Relaxed point defects in Mg3CdS4 (P-43m)

Each is one defect in a periodic cell, named by the atoms that it adds and removes. Nearby atoms may have rearranged, and its site needn't be the most stable one. Unless it was free, the lattice is the bulk crystal's, which may come from another functional.

Mo in place of one Mg atom (Cd6Mg17MoS24, charge +4), loosely relaxed in r2SCAN:
48
Lattice="-5.7138 -5.7138 5.7138 -5.7138 5.7138 5.7138 -5.7138 0 -11.4276" pbc="T T T"
S -7 1.579 -7.288
Mg -8.475 -2.739 -5.816
Mg -8.666 2.976 -5.606
Cd -5.504 -0.165 -5.524
S -7.174 -1.507 -4.226
S -9.945 1.435 -4.249
S -12.866 4.203 -4.241
S -10.141 -4.126 -4.132
S -12.714 -1.576 -4.135
Mo -11.432 -2.846 -2.855
Mg -2.853 0.019 -2.859
Mg -8.437 0.086 -2.942
Mg -11.426 2.815 -2.857
Mg -5.718 2.87 -2.786
S -10.137 -1.578 -1.574
S -7.176 -4.211 -1.499
S -4.203 -1.431 -1.453
S -12.908 1.439 -1.463
S -9.984 4.201 -1.475
S -7.183 1.455 -1.447
Cd -5.691 -0.004 -0.01
Mg -8.545 2.843 0.012
Mg -8.442 -2.971 0.113
Cd -11.563 0.172 0.206
S -7.172 -1.444 1.444
S -7.216 4.284 1.45
S -9.983 -4.193 1.493
S -12.909 -1.466 1.501
S -9.918 1.465 1.477
S -4.246 1.5 1.5
Mg -2.931 -0.092 2.693
Mg -5.704 -2.842 2.786
Mg -5.799 2.861 2.809
Mg -8.569 -0.04 2.855
Mg -11.34 2.864 2.902
Mg -14.2 -0.094 3.025
S -7.154 -4.193 4.222
S -4.226 -1.466 4.214
S -7.223 1.464 4.236
S -4.251 4.202 4.223
S -9.962 -1.446 4.27
Cd -5.573 0.173 5.503
Cd -5.92 5.547 5.519
Mg -8.696 -2.973 5.603
Cd -11.442 -0.001 5.72
Mg -8.593 2.843 5.704
S -9.954 1.454 7.163
Mg -8.699 0.085 8.658

Mo in place of one Mg atom (Cd6Mg17MoS24, charge +2, atomic moments summing to 1.7 μB), loosely relaxed in r2SCAN:
48
Lattice="-5.7138 -5.7138 5.7138 -5.7138 5.7138 5.7138 -5.7138 0 -11.4276" pbc="T T T"
S -7.088 1.521 -7.228
S -9.958 4.237 -7.179
Mg -8.542 -2.795 -5.757
Mg -8.596 2.919 -5.668
Cd -5.61 -0.067 -5.635
S -9.947 1.461 -4.257
S -10.051 -4.191 -4.196
S -12.801 -1.516 -4.193
S -7.179 -1.475 -4.249
S -12.885 4.226 -4.245
Mo -11.427 -2.852 -2.855
Mg -8.52 0.037 -2.904
Mg -2.854 0.008 -2.857
Mg -11.427 2.842 -2.857
Mg -5.721 2.862 -2.809
S -7.175 -4.229 -1.481
S -10.049 -1.517 -1.52
S -4.227 -1.458 -1.469
S -7.194 1.449 -1.457
S -12.906 1.463 -1.456
S -9.965 4.224 -1.47
Mg -8.524 -2.916 0.043
Cd -5.698 -0.006 -0.008
Mg -8.555 2.848 0.01
Cd -11.49 0.068 0.088
S -7.184 -1.462 1.444
S -9.973 -4.218 1.487
S -12.908 -1.456 1.495
S -9.94 1.454 1.466
S -4.249 1.484 1.482
S -7.195 4.258 1.467
Mg -5.703 -2.852 2.81
Mg -2.877 -0.026 2.776
Mg -5.75 2.858 2.848
Mg -14.259 -0.026 2.939
Mg -8.568 -0.026 2.857
Mg -11.389 2.859 2.865
S -7.165 -4.218 4.228
S -4.229 -1.458 4.219
S -7.197 1.454 4.249
S -9.951 -1.464 4.27
Cd -5.646 0.068 5.623
Cd -5.811 5.648 5.633
Mg -8.613 -2.916 5.673
Cd -11.436 -0.006 5.719
Mg -8.582 2.849 5.705
S -9.944 1.449 7.172
Mg -8.617 0.036 8.618

Mo in place of one Mg atom (Cd6Mg17MoS24, atomic moments summing to 1.6 μB), loosely relaxed in r2SCAN:
48
Lattice="-5.7138 -5.7138 5.7138 -5.7138 5.7138 5.7138 -5.7138 0 -11.4276" pbc="T T T"
S -7.181 -1.454 -9.946
S -9.956 -1.47 -7.163
S -7.22 1.516 -7.224
Cd -5.728 0.037 -5.755
Cd -11.41 -5.677 -5.675
Mg -8.524 -2.839 -5.718
Mg -8.612 2.876 -5.709
S -7.142 -1.46 -4.256
S -9.912 -4.204 -4.204
S -9.97 1.452 -4.247
Mo -11.424 -2.849 -2.862
Mg -8.538 0.002 -2.889
Mg -2.855 0.011 -2.857
Mg -11.426 2.857 -2.857
Mg -5.716 2.856 -2.867
Mg -14.314 0.004 -2.824
S -7.135 -4.253 -1.465
S -9.911 -1.513 -1.508
S -4.234 -1.465 -1.47
S -12.88 1.452 -1.467
S -7.191 1.475 -1.474
S -9.956 4.258 -1.481
Mg -8.531 -2.889 0.001
Cd -11.385 -0.03 -0.021
Cd -5.733 -0.014 -0.02
Mg -8.576 2.867 -0.005
S -12.893 -1.471 1.449
S -9.957 -4.24 1.458
S -7.179 -1.475 1.47
S -9.944 1.461 1.461
S -4.289 1.461 1.466
S -7.188 4.25 1.469
Mg -2.896 0.001 2.84
Mg -11.402 2.856 2.849
Mg -5.709 -2.856 2.868
Mg -14.239 -0.003 2.877
Mg -8.569 -0.007 2.857
Mg -5.735 2.856 2.866
S -9.958 -1.477 4.243
S -7.182 -4.238 4.258
S -7.194 1.462 4.254
S -4.281 4.254 4.256
Mg -8.608 -2.887 5.716
Cd -11.402 -0.013 5.732
Cd -5.751 -0.028 5.733
Mg -8.561 2.867 5.721
S -7.227 -1.508 7.223
S -9.949 1.477 7.19

Mo in place of one Mg atom (Cd6Mg17MoS24, charge -2, atomic moments summing to 3.2 μB), loosely relaxed in r2SCAN:
48
Lattice="-5.7138 -5.7138 5.7138 -5.7138 5.7138 5.7138 -5.7138 0 -11.4276" pbc="T T T"
S -7.128 1.556 -7.258
Cd -5.765 0.053 -5.767
Mg -8.516 2.947 -5.816
Mg -8.662 -2.78 -5.651
Cd -10.818 -0.594 -5.044
S -9.96 -4.286 -4.244
S -7.12 -1.46 -4.241
S -4.258 1.419 -4.21
S -9.875 1.717 -4.248
Mo -11.395 -2.413 -2.997
Mg -8.729 -0.068 -2.964
Mg -2.855 -0.055 -2.855
Mg -5.784 2.823 -2.899
Mg -11.442 2.914 -2.868
S -7.175 -4.266 -1.457
S -7.238 1.418 -1.516
S -12.916 1.528 -1.458
S -4.236 -1.499 -1.443
S -9.958 4.259 -1.436
S -9.825 -1.438 -1.268
Cd -17.112 -0.012 0.006
Cd -11.425 0.048 -0.03
Cd -5.781 -0.043 -0.031
Mg -8.572 2.826 -0.016
Mg -8.536 -2.919 0.082
S -12.876 -1.422 1.445
S -1.491 -1.446 1.439
S -4.325 1.433 1.415
S -7.196 -1.474 1.51
S -9.937 1.478 1.499
S -7.179 4.207 1.461
Mg -14.307 -0.007 2.843
Mg -2.824 0.083 2.812
Mg -5.708 -2.832 2.874
Mg -8.525 0.04 2.93
Mg -5.756 2.776 2.905
Mg -11.419 2.853 2.868
S -4.175 -1.449 4.11
S -7.188 -4.274 4.215
S -10.036 -1.481 4.158
S -7.109 1.386 4.327
Mg -8.694 -2.923 5.607
Cd -11.405 -0.034 5.724
Mg -8.509 2.783 5.689
S -7.544 -1.453 7.032
S -10 1.495 7.166
Mg -8.581 0.035 8.565
S -9.996 -1.446 9.9

Mo in place of one Mg atom (Cd6Mg17MoS24, charge -4, atomic moments summing to 3.2 μB), loosely relaxed in r2SCAN:
48
Lattice="-5.7138 -5.7138 5.7138 -5.7138 5.7138 5.7138 -5.7138 0 -11.4276" pbc="T T T"
S -7.164 1.693 -7.584
S -9.901 4.174 -7.193
Mg -8.364 2.774 -5.682
Cd -11.307 5.621 -5.69
Mg -8.695 -2.813 -5.624
Cd -10.757 -0.506 -5.105
Cd -6.477 0.686 -5.107
S -10.034 -4.266 -4.207
S -10.046 1.831 -4.176
S -7.133 -1.746 -4.15
Mo -11.454 -2.293 -3.082
Mg -8.61 0.027 -3.096
Mg -5.913 2.684 -3.112
Mg -14.209 -0.079 -2.857
Mg -2.761 -0.086 -2.838
Mg -11.476 3.052 -2.711
S -4.196 -1.549 -1.45
S -12.958 1.518 -1.462
S -9.79 -1.41 -1.355
S -7.278 1.457 -1.439
S -10.072 4.4 -1.27
Cd -5.781 -0.052 -0.101
Cd -11.417 0.038 -0.079
Mg -8.516 -2.904 0.047
Mg -8.644 2.912 -0.023
S -4.326 1.433 1.327
S -1.502 -1.466 1.401
S -7.127 -1.492 1.485
S -12.933 -1.262 1.472
S -9.875 1.412 1.481
S -7.12 4.147 1.494
S -9.725 -4.263 1.582
Mg -2.811 0.104 2.718
Mg -5.658 -2.874 2.847
Mg -8.511 -0.039 2.907
Mg -11.369 2.71 2.891
Mg -5.681 2.743 2.914
Mg -14.408 0.022 2.956
S -4.127 -1.453 4.046
S -10.095 -1.554 4.053
S -7.089 -4.314 4.245
S -12.843 1.393 4.332
S -7.097 1.35 4.283
Mg -8.701 -2.944 5.5
Cd -11.356 -0.13 5.721
Mg -8.48 2.723 5.694
S -7.546 -1.392 6.833
S -9.955 1.416 7.171

Mo in place of one Mg atom (Cd6Mg17MoS24, charge -3, atomic moments summing to 2.6 μB), loosely relaxed in r2SCAN:
48
Lattice="-5.7138 -5.7138 5.7138 -5.7138 5.7138 5.7138 -5.7138 0 -11.4276" pbc="T T T"
S -7.142 1.536 -7.24
Cd -5.75 0.056 -5.764
Mg -8.47 3.033 -5.817
Cd -11.382 -5.66 -5.665
Mg -8.669 -2.681 -5.61
Cd -10.86 -0.535 -4.936
S -9.995 -4.179 -4.185
S -7.096 -1.41 -4.211
S -9.862 1.776 -4.242
Mo -11.426 -2.317 -2.853
Mg -2.851 -0.076 -2.86
Mg -8.683 -0.002 -2.932
Mg -11.429 2.993 -2.858
Mg -14.168 -0.002 -2.782
S -4.24 -1.515 -1.459
S -7.191 1.468 -1.51
S -12.996 1.778 -1.474
S -9.92 4.316 -1.437
S -9.581 -1.533 -1.312
Cd -11.986 -0.529 -0.773
Cd -5.795 -0.061 -0.052
Mg -8.619 2.793 0.001
Mg -8.426 -2.965 0.125
S -1.507 -1.397 1.431
S -9.995 1.395 1.381
S -4.346 1.427 1.419
S -7.179 4.201 1.447
S -9.95 -4.286 1.513
S -7.145 -1.476 1.549
S -12.881 -1.369 1.524
Mg -11.471 -2.837 2.805
Mg -8.568 0.098 2.849
Mg -2.858 0.08 2.844
Mg -11.363 2.789 2.785
Mg -5.66 -2.836 2.905
Mg -14.278 0.078 2.869
Mg -5.773 2.79 2.918
S -7.181 -4.287 4.197
S -9.983 -1.477 4.157
S -4.258 -1.364 4.192
S -12.786 1.426 4.288
S -7.146 1.4 4.316
Mg -8.702 -2.964 5.585
Mg -8.518 2.792 5.703
Cd -11.333 -0.062 5.755
S -7.553 -1.534 7.028
S -9.942 1.468 7.219
S -10.041 -1.413 9.921

Mo in place of one Mg atom (Cd6Mg17MoS24, charge -1, atomic moments summing to 3.8 μB), relaxed in r2SCAN:
48
Lattice="-5.7138 -5.7138 5.7138 -5.7138 5.7138 5.7138 -5.7138 0 -11.4276" pbc="T T T"
Mg -8.536 -0.002 -8.586
S -7.194 1.417 -7.165
Mg -8.591 -2.863 -5.692
Cd -11.393 -0.004 -5.727
Cd -5.738 -0.02 -5.723
Mg -8.529 2.848 -5.749
S -9.911 -4.318 -4.29
S -9.945 1.485 -4.26
S -7.182 -1.491 -4.224
Mo -11.404 -2.707 -2.891
Mg -14.252 -0.004 -2.859
Mg -8.59 -0.013 -2.868
Mg -2.846 -0.029 -2.864
Mg -5.714 2.838 -2.88
Mg -11.417 2.853 -2.865
S -7.172 -4.268 -1.453
S -4.236 -1.487 -1.466
S -12.888 1.486 -1.468
S -7.171 1.462 -1.476
S -9.951 4.224 -1.458
S -9.85 -1.387 -1.344
Mg -8.559 -2.881 0.024
Cd -17.097 -0.027 -0.015
Cd -11.437 0.003 0.003
Cd -5.723 -0.021 -0.011
Mg -8.569 2.832 -0.003
S -4.236 1.444 1.438
S -9.954 -4.282 1.475
S -12.891 -1.478 1.473
S -7.16 -1.483 1.487
S -9.953 1.477 1.493
S -7.168 4.227 1.452
Mg -5.687 2.841 2.828
Mg -5.695 -2.87 2.866
Mg -14.291 -0.011 2.859
Mg -8.561 -0.008 2.852
Mg -11.435 2.845 2.872
S -7.166 -4.28 4.225
S -9.964 -1.487 4.212
S -4.224 -1.475 4.223
S -7.166 1.474 4.212
S -4.222 4.217 4.206
Mg -8.564 -2.882 5.678
Cd -11.398 -0.02 5.708
Mg -8.551 2.832 5.705
S -7.284 -1.379 7.044
S -9.955 1.467 7.175
S -7.168 4.227 7.157

Mo in place of one Mg atom (Cd6Mg17MoS24, charge +1, atomic moments summing to 2.5 μB), loosely relaxed in r2SCAN:
48
Lattice="-5.7138 -5.7138 5.7138 -5.7138 5.7138 5.7138 -5.7138 0 -11.4276" pbc="T T T"
S -7.19 -1.452 -9.934
S -9.965 -1.478 -7.159
S -7.243 1.532 -7.227
Cd -5.665 0.036 -5.754
Mg -8.491 -2.81 -5.745
Mg -8.645 2.903 -5.681
S -7.115 -1.44 -4.287
S -9.891 -4.183 -4.198
S -12.957 -1.528 -4.171
S -9.976 1.444 -4.244
Mo -11.427 -2.867 -2.859
Mg -8.502 0.021 -2.92
Mg -2.854 0.012 -2.856
Mg -11.426 2.859 -2.858
S -7.116 -4.244 -1.482
S -9.898 -1.533 -1.543
S -4.226 -1.462 -1.471
S -12.876 1.445 -1.47
S -7.185 1.469 -1.481
S -9.945 4.258 -1.494
Mg -8.492 -2.909 0.01
Cd -11.407 -0.026 -0.016
Cd -5.727 -0.015 -0.024
Cd -0.041 0.039 0.039
Mg -8.562 2.862 -0.01
S -12.884 -1.477 1.445
S -9.937 1.437 1.431
S -9.949 -4.226 1.451
S -7.177 -1.47 1.464
S -4.307 1.469 1.484
S -7.195 4.253 1.471
Mg -2.931 -0.015 2.821
Mg -11.373 2.858 2.83
Mg -11.421 -2.859 2.858
Mg -5.718 -2.857 2.856
Mg -14.203 -0.017 2.895
Mg -8.57 -0.015 2.857
Mg -5.766 2.857 2.885
S -9.961 -1.472 4.249
S -7.188 -4.224 4.264
S -7.201 1.436 4.284
S -4.308 4.272 4.287
Mg -8.647 -2.908 5.706
Cd -11.408 -0.014 5.736
Cd -5.729 -0.027 5.727
Mg -8.574 2.862 5.726
S -9.954 1.471 7.196
Mg -8.637 0.023 8.635

Mo in place of one Mg atom (Cd6Mg17MoS24, charge +3, atomic moments summing to 0.8 μB), loosely relaxed in r2SCAN:
48
Lattice="-5.7138 -5.7138 5.7138 -5.7138 5.7138 5.7138 -5.7138 0 -11.4276" pbc="T T T"
S -7.07 1.567 -7.277
Mg -8.527 -2.769 -5.784
Cd -5.556 -0.119 -5.572
Mg -8.612 2.944 -5.642
S -9.948 1.455 -4.26
S -7.185 -1.486 -4.241
S -12.872 4.213 -4.248
S -10.067 -4.143 -4.145
S -12.782 -1.556 -4.147
Mo -11.426 -2.847 -2.854
Mg -2.854 0.012 -2.858
Mg -8.498 0.059 -2.92
Mg -11.426 2.829 -2.857
Mg -5.723 2.866 -2.792
S -10.069 -1.555 -1.564
S -7.18 -4.221 -1.484
S -4.216 -1.449 -1.463
S -7.193 1.447 -1.455
S -12.906 1.457 -1.453
S -9.978 4.212 -1.467
Cd -5.695 -0.005 -0.011
Mg -8.549 2.843 0.011
Mg -8.501 -2.937 0.071
Cd -11.537 0.121 0.155
S -7.18 -1.458 1.44
S -9.982 -4.207 1.495
S -12.913 -1.457 1.509
S -9.929 1.455 1.473
S -4.243 1.49 1.485
S -7.204 4.267 1.461
Mg -2.886 -0.049 2.736
Mg -5.701 -2.848 2.792
Mg -5.767 2.857 2.829
Mg -8.569 -0.04 2.856
Mg -11.373 2.86 2.883
Mg -14.249 -0.049 2.981
S -7.155 -4.207 4.221
S -4.225 -1.457 4.205
S -7.209 1.454 4.241
S -4.24 4.223 4.238
S -9.954 -1.461 4.273
Mg -8.635 -2.938 5.645
Cd -5.601 0.12 5.558
Cd -5.866 5.592 5.568
Cd -11.438 -0.004 5.721
Mg -8.588 2.842 5.704
S -9.945 1.448 7.169
Mg -8.641 0.058 8.635

Mn in place of one Mg atom (Cd6Mg17MnS24, charge +3, atomic moments summing to 2 μB), relaxed in r2SCAN:
48
Lattice="-5.7138 -5.7138 5.7138 -5.7138 5.7138 5.7138 -5.7138 0 -11.4276" pbc="T T T"
S -6.971 1.632 -7.334
S -9.965 4.235 -7.171
Mg -8.545 -2.765 -5.762
Mg -8.592 2.949 -5.663
Cd -5.571 -0.076 -5.617
S -7.172 -1.474 -4.257
S -9.938 1.458 -4.27
S -12.873 4.22 -4.242
S -10.171 -4.078 -4.089
S -12.681 -1.614 -4.092
Mn -11.428 -2.844 -2.856
Mg -8.516 0.034 -2.929
Mg -2.855 0.021 -2.858
Mg -11.426 2.829 -2.857
Mg -14.335 0.033 -2.781
Mg -5.735 2.864 -2.782
S -10.169 -1.616 -1.622
S -7.171 -4.216 -1.496
S -4.214 -1.451 -1.468
S -7.213 1.429 -1.458
S -9.978 4.219 -1.472
S -12.915 1.461 -1.443
Mg -8.519 -2.943 0.045
Cd -5.695 -0.009 -0.012
Mg -8.553 2.843 0.012
Cd -11.522 0.081 0.115
S -7.188 -1.471 1.425
S -9.991 -4.199 1.49
S -12.922 -1.444 1.513
S -9.932 1.432 1.457
S -4.253 1.496 1.496
S -7.207 4.265 1.466
Mg -2.865 -0.019 2.739
Mg -5.688 -2.849 2.783
Mg -8.568 -0.051 2.857
Mg -11.364 2.86 2.862
Mg -5.775 2.859 2.85
Mg -14.27 -0.021 2.977
S -7.146 -4.198 4.224
S -4.213 -1.445 4.202
S -9.947 -1.472 4.288
S -7.206 1.432 4.258
Cd -5.614 0.081 5.596
Cd -5.853 5.634 5.612
Mg -8.619 -2.944 5.671
Cd -11.439 -0.007 5.722
Mg -8.585 2.842 5.704
S -9.925 1.428 7.174

Mn in place of one Mg atom (Cd6Mg17MnS24, charge +1, atomic moments summing to 3.7 μB), relaxed in r2SCAN:
48
Lattice="-5.7138 -5.7138 5.7138 -5.7138 5.7138 5.7138 -5.7138 0 -11.4276" pbc="T T T"
S -7.167 -1.432 -9.937
S -9.911 -1.435 -7.213
S -7.145 1.627 -7.191
S -9.997 4.255 -7.141
Mg -8.507 -2.816 -5.78
Cd -5.665 0.046 -5.715
Mg -8.631 2.901 -5.646
S -7.141 -1.455 -4.289
S -9.991 -4.091 -4.237
S -12.859 -1.611 -4.224
S -9.977 1.42 -4.232
Mn -11.427 -2.855 -2.857
Mg -8.564 -0.054 -2.885
Mg -2.854 -0.008 -2.857
Mg -11.426 2.855 -2.857
Mg -14.289 -0.053 -2.827
Mg -5.753 2.856 -2.837
S -7.143 -4.221 -1.469
S -9.994 -1.614 -1.488
S -4.225 -1.477 -1.461
S -12.874 1.421 -1.481
S -7.22 1.429 -1.48
S -9.969 4.281 -1.492
Cd -11.435 -0.04 0.016
Cd -5.713 -0.009 -0.015
Mg -8.576 2.861 -0.024
Mg -8.515 -2.904 0.05
S -9.943 1.435 1.433
S -9.963 -4.224 1.498
S -7.161 -1.47 1.472
S -12.937 -1.434 1.5
S -4.282 1.492 1.47
S -7.197 4.238 1.461
Mg -5.671 -2.856 2.839
Mg -2.849 0.069 2.821
Mg -11.383 2.857 2.833
Mg -8.569 -0.02 2.857
Mg -14.287 0.069 2.892
Mg -5.757 2.855 2.881
S -7.174 -4.224 4.217
S -9.976 -1.473 4.242
S -7.196 1.433 4.284
Cd -5.754 -5.669 5.712
Mg -8.622 -2.905 5.666
Cd -11.422 -0.009 5.727
Cd -5.7 -0.041 5.697
Mg -8.561 2.86 5.74
S -9.919 1.43 7.195

Mn in place of one Mg atom (Cd6Mg17MnS24, charge -1, atomic moments summing to 3.8 μB), relaxed in r2SCAN:
48
Lattice="-5.7138 -5.7138 5.7138 -5.7138 5.7138 5.7138 -5.7138 0 -11.4276" pbc="T T T"
Mg -8.54 0.022 -8.567
S -7.158 1.509 -7.213
Mg -8.582 -2.861 -5.704
Cd -5.76 0.008 -5.721
Mg -8.554 2.851 -5.725
S -9.973 -4.211 -4.219
S -12.88 -1.488 -4.231
S -7.195 -1.49 -4.217
S -9.956 1.477 -4.248
S -12.892 4.245 -4.247
Mn -11.425 -2.835 -2.864
Mg -14.257 -0.015 -2.859
Mg -8.595 -0.014 -2.854
Mg -2.855 0.005 -2.858
Mg -11.427 2.858 -2.857
Mg -5.727 2.856 -2.86
Mg -5.719 -2.86 -2.847
S -7.18 -4.248 -1.455
S -9.972 -1.49 -1.486
S -4.24 -1.472 -1.469
S -12.894 1.474 -1.464
S -7.191 1.465 -1.464
S -9.963 4.244 -1.467
Mg -8.593 -2.854 -0.007
Cd -17.095 0.006 0.01
Cd -11.406 -0.018 0.001
Cd -5.716 -0.005 -0.003
Mg -8.578 2.863 -0.001
S -9.963 -4.242 1.479
S -12.912 -1.464 1.486
S -7.181 -1.478 1.468
S -9.948 1.486 1.489
S -4.245 1.466 1.459
S -7.18 4.243 1.47
Mg -5.706 2.853 2.849
Mg -5.699 -2.857 2.859
Mg -14.309 0.018 2.856
Mg -8.569 -0.005 2.856
S -7.174 -4.245 4.236
S -9.954 -1.481 4.245
S -4.226 -1.463 4.227
S -7.188 1.48 4.227
S -4.233 4.227 4.22
Mg -8.546 -2.856 5.724
Cd -11.416 -0.006 5.715
Cd -5.726 -0.016 5.716
Mg -8.559 2.859 5.717
S -9.948 1.465 7.181

Mn in place of one Mg atom (Cd6Mg17MnS24, charge -3, atomic moments summing to 4 μB), relaxed in r2SCAN:
48
Lattice="-5.7138 -5.7138 5.7138 -5.7138 5.7138 5.7138 -5.7138 0 -11.4276" pbc="T T T"
Mg -8.572 -0.035 -8.565
S -7.187 1.402 -7.187
S -10 -1.418 -7.139
Mg -8.467 3.016 -5.791
Cd -11.32 -5.581 -5.692
Cd -5.747 -0.029 -5.716
Cd -11.442 0.098 -5.696
Mg -8.61 -2.781 -5.632
S -9.919 1.559 -4.26
S -7.163 -1.427 -4.178
S -10 -4.093 -4.075
Mg -2.871 0.001 -2.867
Mg -11.406 2.972 -2.878
Mg -8.545 0.082 -2.833
Mg -5.707 2.862 -2.808
Mn -11.5 -2.655 -2.656
Mg -14.137 -0.079 -2.667
S -4.239 -1.497 -1.499
S -12.934 1.782 -1.489
S -7.094 -4.226 -1.393
S -9.714 -1.465 -1.45
S -7.144 1.482 -1.398
S -9.932 4.29 -1.434
Cd -12.163 -0.703 -0.706
Cd -5.693 -0.052 0.032
Mg -8.654 2.796 0.034
Mg -8.503 -2.849 0.052
S -1.453 -1.4 1.4
S -10.056 1.388 1.381
S -7.241 4.23 1.449
S -9.976 -4.238 1.47
S -4.238 1.485 1.48
S -7.151 -1.483 1.558
S -12.975 -1.494 1.736
Mg -8.65 0.045 2.784
Mg -11.386 2.794 2.801
Mg -5.781 2.836 2.827
Mg -5.656 -2.879 2.902
Mg -14.284 0.106 2.94
S -7.21 -4.233 4.219
S -9.922 -1.475 4.23
S -7.259 1.48 4.227
S -4.383 4.208 4.206
Mg -8.559 -2.84 5.711
Mg -8.585 2.869 5.749
Cd -11.345 -0.028 5.779
S -7.165 -1.455 7.112
S -9.875 1.44 7.271

Mn in place of one Mg atom (Cd6Mg17MnS24, charge -2, atomic moments summing to 3.4 μB), loosely relaxed in r2SCAN:
48
Lattice="-5.7138 -5.7138 5.7138 -5.7138 5.7138 5.7138 -5.7138 0 -11.4276" pbc="T T T"
S -7.177 -1.438 -9.95
Mg -8.565 0.021 -8.545
S -7.187 1.503 -7.189
S -9.952 -1.441 -7.142
Cd -5.733 0.025 -5.733
Mg -8.572 2.88 -5.712
Cd -11.379 -5.62 -5.635
Mg -8.611 -2.825 -5.61
S -12.895 -1.473 -4.226
S -7.14 -1.449 -4.216
S -9.976 1.484 -4.215
S -10.045 -4.113 -4.096
Mg -8.508 0.056 -2.856
Mg -14.254 -0.019 -2.804
Mg -2.858 0.012 -2.849
Mg -11.43 2.891 -2.823
Mn -11.507 -2.605 -2.62
S -9.701 -1.489 -1.468
S -4.251 -1.471 -1.485
S -7.14 1.52 -1.45
S -12.966 1.595 -1.457
S -9.943 4.267 -1.453
S -7.113 -4.246 -1.439
Cd -11.965 -0.627 -0.632
Cd -5.708 0.001 0.006
Mg -8.636 2.803 0.039
Mg -8.473 -2.865 0.053
S -10.05 1.378 1.363
S -9.947 -4.222 1.473
S -7.134 -1.451 1.53
S -4.247 1.494 1.487
S -7.22 4.229 1.478
S -12.978 -1.464 1.574
Mg -8.626 0.064 2.784
Mg -11.373 2.793 2.795
Mg -11.412 -2.812 2.85
Mg -5.674 -2.848 2.904
Mg -14.314 0.093 2.897
Mg -5.735 2.874 2.869
S -9.914 -1.465 4.22
S -7.229 1.5 4.231
S -7.182 -4.234 4.256
S -4.303 4.26 4.272
Mg -8.559 -2.833 5.729
Cd -11.383 -0.039 5.744
Cd -5.761 0.021 5.723
Mg -8.579 2.887 5.734
S -9.935 1.482 7.217

Mn in place of one Mg atom (Cd6Mg17MnS24, atomic moments summing to 4.5 μB), relaxed in r2SCAN:
48
Lattice="-5.7138 -5.7138 5.7138 -5.7138 5.7138 5.7138 -5.7138 0 -11.4276" pbc="T T T"
S -7.173 1.48 -7.186
Cd -11.424 -5.709 -5.715
Mg -8.569 -2.849 -5.715
Cd -11.42 -0.006 -5.715
Cd -5.71 0.004 -5.716
Mg -8.568 2.865 -5.712
S -9.963 -4.234 -4.241
S -12.88 -1.478 -4.237
S -7.176 -1.467 -4.247
S -9.957 1.47 -4.248
Mn -11.424 -2.862 -2.856
Mg -14.276 -0.005 -2.851
Mg -8.574 -0.004 -2.863
Mg -2.855 0.005 -2.856
Mg -11.426 2.859 -2.858
Mg -5.719 2.857 -2.849
S -7.177 -4.243 -1.467
S -9.967 -1.478 -1.476
S -4.239 -1.469 -1.469
S -12.894 1.47 -1.465
S -7.189 1.463 -1.467
S -9.958 4.244 -1.466
Mg -8.572 -2.861 0
Cd -11.429 -0.006 0
Cd -5.712 -0.001 -0.004
Mg -8.571 2.855 0.003
S -9.962 -4.241 1.473
S -12.899 -1.463 1.477
S -7.181 -1.469 1.464
S -9.958 1.462 1.468
S -4.248 1.47 1.468
S -7.183 4.247 1.47
Mg -5.706 -2.857 2.85
Mg -2.848 0.008 2.849
Mg -14.289 0.007 2.865
Mg -8.57 -0.005 2.857
Mg -11.422 2.856 2.856
Mg -5.718 2.856 2.859
S -7.177 -4.241 4.242
S -4.238 -1.464 4.236
S -7.181 1.461 4.248
S -4.247 4.246 4.245
S -9.956 -1.471 4.251
Mg -8.565 -2.861 5.717
Cd -11.425 -0.001 5.716
Mg -8.566 2.854 5.714
S -9.95 1.462 7.182
S -7.178 4.247 7.178

Mn in place of one Mg atom (Cd6Mg17MnS24, charge +2, atomic moments summing to 2.9 μB), loosely relaxed in r2SCAN:
48
Lattice="-5.7138 -5.7138 5.7138 -5.7138 5.7138 5.7138 -5.7138 0 -11.4276" pbc="T T T"
S -7.179 -1.459 -9.934
S -7.127 1.633 -7.305
S -9.94 -1.463 -7.187
Mg -8.508 -2.794 -5.748
Cd -11.391 -0.012 -5.733
Cd -5.617 0.024 -5.725
Mg -8.629 2.923 -5.678
S -7.122 -1.436 -4.299
S -9.962 1.445 -4.256
S -10.004 -4.088 -4.119
S -12.825 -1.605 -4.08
Mn -11.426 -2.87 -2.861
Mg -8.511 0.011 -2.934
Mg -2.853 0.02 -2.856
Mg -11.425 2.849 -2.857
Mg -14.344 0.013 -2.781
Mg -5.724 2.857 -2.817
S -10.031 -1.613 -1.631
S -7.125 -4.227 -1.495
S -4.216 -1.463 -1.474
S -12.89 1.446 -1.459
S -7.206 1.439 -1.474
S -9.956 4.254 -1.494
Mg -8.507 -2.926 0.004
Cd -11.46 -0.012 0.017
Cd -5.709 -0.015 -0.022
Cd -0.089 0.023 0.009
Mg -8.562 2.852 -0.006
S -7.185 -1.478 1.435
S -9.936 1.412 1.424
S -9.965 -4.202 1.467
S -12.907 -1.464 1.475
S -4.299 1.485 1.496
S -7.206 4.252 1.472
Mg -5.701 -2.853 2.819
Mg -2.902 0.004 2.792
Mg -11.359 2.86 2.824
Mg -14.231 0.001 2.923
Mg -8.57 -0.043 2.857
Mg -5.78 2.859 2.889
S -7.172 -4.199 4.251
S -9.952 -1.48 4.278
S -7.203 1.411 4.291
S -4.303 4.275 4.297
Mg -8.631 -2.923 5.713
Cd -11.426 -0.014 5.733
Mg -8.575 2.852 5.722
S -9.935 1.443 7.189
